Relaxed structures: Zn(0001) on SrHfO3(001) (orthorhombic perovskite structure)

The metal film is strained to fit the substrate, and the learned potential PET-MAD placed it. DFT then relaxed the substrate's upper half and the film's two nearest planes, with the rest of the film rigid.

The substrate's slab alone (16 Hf, 48 O and 16 Sr atoms), relaxed in r2SCAN+rVV10:
80
Lattice="5.781 8.1393 0 -5.781 8.1393 0 0 0 31.3495" pbc="T T F"
O -1.899 4.115 5.5
O -1.899 8.093 5.5
O 3.882 8.093 5.5
O -1.899 12.255 5.5
O 0.201 2.034 6.038
O 0.201 10.174 6.038
Sr -3.032 10.174 6.189
Sr 2.749 10.174 6.189
Sr -3.05 6.104 6.349
Sr 2.731 6.104 6.349
Hf -0.242 4.021 6.476
O 0.145 6.104 6.472
Hf -0.242 8.187 6.476
Hf 5.54 8.187 6.476
Hf -0.242 12.161 6.476
O 0.145 14.243 6.472
O 1.655 3.899 7.608
O -4.126 8.309 7.608
O 1.655 8.309 7.608
O 1.655 12.039 7.608
O -1.138 3.819 8.194
O -1.138 8.389 8.194
O 4.643 8.389 8.194
O -1.138 11.959 8.194
O -2.735 6.104 8.876
O 3.046 6.104 8.876
Sr 0.161 2.034 9.342
Hf 2.835 4.086 9.261
Sr -0.151 6.104 9.323
Hf -2.946 8.123 9.261
Hf 2.835 8.123 9.261
Sr 0.161 10.174 9.342
Hf 2.835 12.225 9.261
Sr -0.151 14.243 9.323
O -2.991 10.174 9.632
O 2.79 10.174 9.632
O 1.257 4.371 10.546
O -4.524 7.838 10.546
O 1.257 7.838 10.546
O 1.257 12.51 10.546
O -1.643 4.354 10.942
O -1.643 7.855 10.942
O 4.138 7.855 10.942
O -1.643 12.493 10.942
O -0.089 2.035 11.835
O -0.089 10.174 11.835
Sr -3.042 6.104 12.148
Sr 2.739 6.104 12.148
Sr -2.727 10.174 12.122
Sr 3.054 10.174 12.122
Hf -0.052 4.083 12.213
Hf -0.052 8.126 12.213
Hf 5.729 8.126 12.213
Hf -0.052 12.222 12.213
O 0.154 6.104 12.589
O 0.154 14.244 12.589
O 1.761 3.824 13.274
O -4.02 8.386 13.274
O 1.761 8.386 13.274
O 1.761 11.963 13.274
O -1.222 3.896 13.871
O -1.222 8.312 13.871
O 4.559 8.312 13.871
O -1.222 12.035 13.871
Hf 2.656 4.021 14.993
O -2.739 6.104 14.992
O 3.042 6.104 14.992
Hf -3.125 8.187 14.992
Hf 2.656 8.188 14.992
Hf 2.656 12.161 14.993
Sr -0.152 6.104 15.121
Sr -0.152 14.244 15.121
Sr -0.137 2.035 15.298
Sr -0.136 10.174 15.298
O -2.686 10.174 15.433
O 3.095 10.174 15.433
O 1.002 4.117 15.972
O -4.78 8.092 15.972
O 1.001 8.092 15.972
O 1.002 12.256 15.972

The strained film alone (64 Zn atoms), relaxed in r2SCAN+rVV10:
64
Lattice="5.781 8.1393 0 -5.781 8.1393 0 0 0 31.3495" pbc="T T F"
Zn -0.076 1.368 18.281
Zn -1.521 3.403 18.281
Zn 1.008 3.912 18.281
Zn -2.966 5.438 18.281
Zn -0.437 5.947 18.281
Zn 2.092 6.455 18.281
Zn 4.621 6.964 18.281
Zn -4.412 7.473 18.281
Zn -1.882 7.981 18.281
Zn 0.647 8.49 18.281
Zn 3.176 8.999 18.281
Zn -3.328 10.016 18.281
Zn -0.798 10.525 18.281
Zn 1.731 11.034 18.281
Zn -2.244 12.56 18.281
Zn 0.286 13.068 18.281
Zn -0.103 2.845 20.667
Zn -1.549 4.88 20.667
Zn 0.981 5.389 20.667
Zn 3.51 5.898 20.667
Zn -2.994 6.915 20.667
Zn -0.465 7.424 20.667
Zn 2.065 7.932 20.667
Zn 4.594 8.441 20.667
Zn -4.439 8.95 20.667
Zn -1.91 9.458 20.667
Zn 0.619 9.967 20.667
Zn 3.148 10.476 20.667
Zn -3.355 11.493 20.667
Zn -0.826 12.002 20.667
Zn 1.703 12.511 20.667
Zn 0.258 14.546 20.667
Zn -0.026 1.347 22.993
Zn -1.471 3.382 22.993
Zn 1.058 3.891 22.993
Zn -2.916 5.417 22.993
Zn -0.387 5.926 22.993
Zn 2.142 6.434 22.993
Zn 4.671 6.943 22.993
Zn -4.362 7.452 22.993
Zn -1.832 7.961 22.993
Zn 0.697 8.469 22.993
Zn 3.226 8.978 22.993
Zn -3.278 9.995 22.993
Zn -0.748 10.504 22.993
Zn 1.781 11.013 22.993
Zn -2.194 12.539 22.993
Zn 0.335 13.048 22.993
Zn -0.146 2.873 25.363
Zn 2.383 3.382 25.363
Zn -1.591 4.908 25.363
Zn 0.938 5.417 25.363
Zn 3.467 5.926 25.363
Zn -3.037 6.943 25.363
Zn -0.507 7.452 25.363
Zn 2.022 7.961 25.363
Zn 4.551 8.469 25.363
Zn -4.482 8.978 25.363
Zn -1.953 9.487 25.363
Zn 0.576 9.995 25.363
Zn 3.106 10.504 25.363
Zn -0.869 12.03 25.363
Zn 1.66 12.539 25.363
Zn 0.215 14.574 25.363
